Relaxed crystal structures

La2Fe2I (P63/mmc), relaxed in PBE:
{"group": "P6_3/mmc", "cell": {"a": 4.059, "c": 18.293}, "sites": [["La", "4e", 0, 0, 0.1058], ["Fe", "4f", "1/3", "2/3", 0.501], ["I", "2c", "1/3", "2/3", 0.25]]}

La2Co2I (P63/mmc), relaxed in PBE:
{"group": "P6_3/mmc", "cell": {"a": 4.054, "c": 18.005}, "sites": [["La", "4e", 0, 0, 0.1042], ["Co", "4f", "1/3", "2/3", 0.5001], ["I", "2c", "1/3", "2/3", 0.25]]}

La2Mn2I (P63/mmc), relaxed in PBE:
{"group": "P6_3/mmc", "cell": {"a": 4.095, "c": 18.545}, "sites": [["La", "4e", 0, 0, 0.1094], ["Mn", "4f", "1/3", "2/3", 0.5049], ["I", "2c", "1/3", "2/3", 0.25]]}

La2MnI (P-6m2), relaxed in PBE:
{"group": "P-6m2", "cell": {"a": 3.939, "c": 9.398}, "sites": [["La", "2g", 0, 0, 0.2265], ["Mn", "1c", "1/3", "2/3", 0], ["I", "1d", "1/3", "2/3", 0.5]]}

La2MnI (Fd-3m), relaxed in PBE:
{"group": "Fd-3m", "origin": 2, "cell": {"a": 12.781}, "sites": [["La", "32e", 0.2332, 0.2332, 0.2332], ["Mn", "16c", 0, 0, 0], ["I", "16d", 0.5, 0.5, 0.5]]}

La3MnI3 (P21/m), relaxed in PBE:
{"group": "P2_1/m", "cell": {"a": 9.396, "b": 4.24, "c": 13, "beta": 93.71}, "sites": [["Mn", "2e", 0.0267, 0.25, 0.0633], ["La", "2e", 0.8482, 0.75, 0.1429], ["La", "2e", 0.2653, 0.75, 0.1023], ["La", "2e", 0.0924, 0.25, 0.3299], ["I", "2e", 0.563, 0.25, 0.1309], ["I", "2e", 0.8438, 0.75, 0.4026], ["I", "2e", 0.3535, 0.75, 0.3557]]}

La3Mn2I (P-62m), relaxed in PBE:
{"group": "P-62m", "cell": {"a": 7.639, "c": 3.74}, "sites": [["La", "3g", 0.3696, 0, 0.5], ["Mn", "2c", "1/3", "2/3", 0], ["I", "1a", 0, 0, 0]]}

La2Mn2I (P4/mbm), relaxed in PBE:
{"group": "P4/mbm", "cell": {"a": 8.247, "c": 3.85}, "sites": [["La", "4h", 0.1827, 0.6827, 0.5], ["Mn", "4g", 0.3961, 0.8961, 0], ["I", "2a", 0, 0, 0]]}

La4MgMn4I (P4/m), relaxed in PBE:
{"group": "P4/m", "cell": {"a": 8.103, "c": 3.964}, "sites": [["La", "4k", 0.1748, 0.6826, 0.5], ["Mn", "4j", 0.4089, 0.8712, 0], ["I", "1a", 0, 0, 0], ["Mg", "1c", 0.5, 0.5, 0]]}

La4Mn3I (Im-3m), relaxed in PBE:
{"group": "Im-3m", "cell": {"a": 7.602}, "sites": [["La", "8c", 0.25, 0.25, 0.25], ["Mn", "6b", 0, 0.5, 0.5], ["I", "2a", 0, 0, 0]]}

Y4Mn3I (I4/mmm), relaxed in PBE:
{"group": "I4/mmm", "cell": {"a": 7.364, "c": 7.042}, "sites": [["Y", "8f", 0.25, 0.25, 0.25], ["Mn", "2a", 0, 0, 0], ["Mn", "4c", 0, 0.5, 0], ["I", "2b", 0, 0, 0.5]]}

CaLa3Mn3I (R-3m), relaxed in PBE:
{"group": "R-3m", "cell": {"a": 10.884, "c": 6.307}, "sites": [["I", "3a", 0, 0, 0], ["Ca", "3b", 0, 0, 0.5], ["La", "9d", 0.5, 0, 0.5], ["Mn", "9e", 0.5, 0, 0]]}

LaYFe2I (P3m1), relaxed in PBE:
{"group": "P3m1", "cell": {"a": 3.992, "c": 8.913}, "sites": [["La", "1a", 0, 0, 0.224], ["Y", "1a", 0, 0, 0.7999], ["Fe", "1b", "1/3", "2/3", 0.008], ["Fe", "1c", "2/3", "1/3", -0.0024], ["I", "1b", "1/3", "2/3", 0.5278]]}
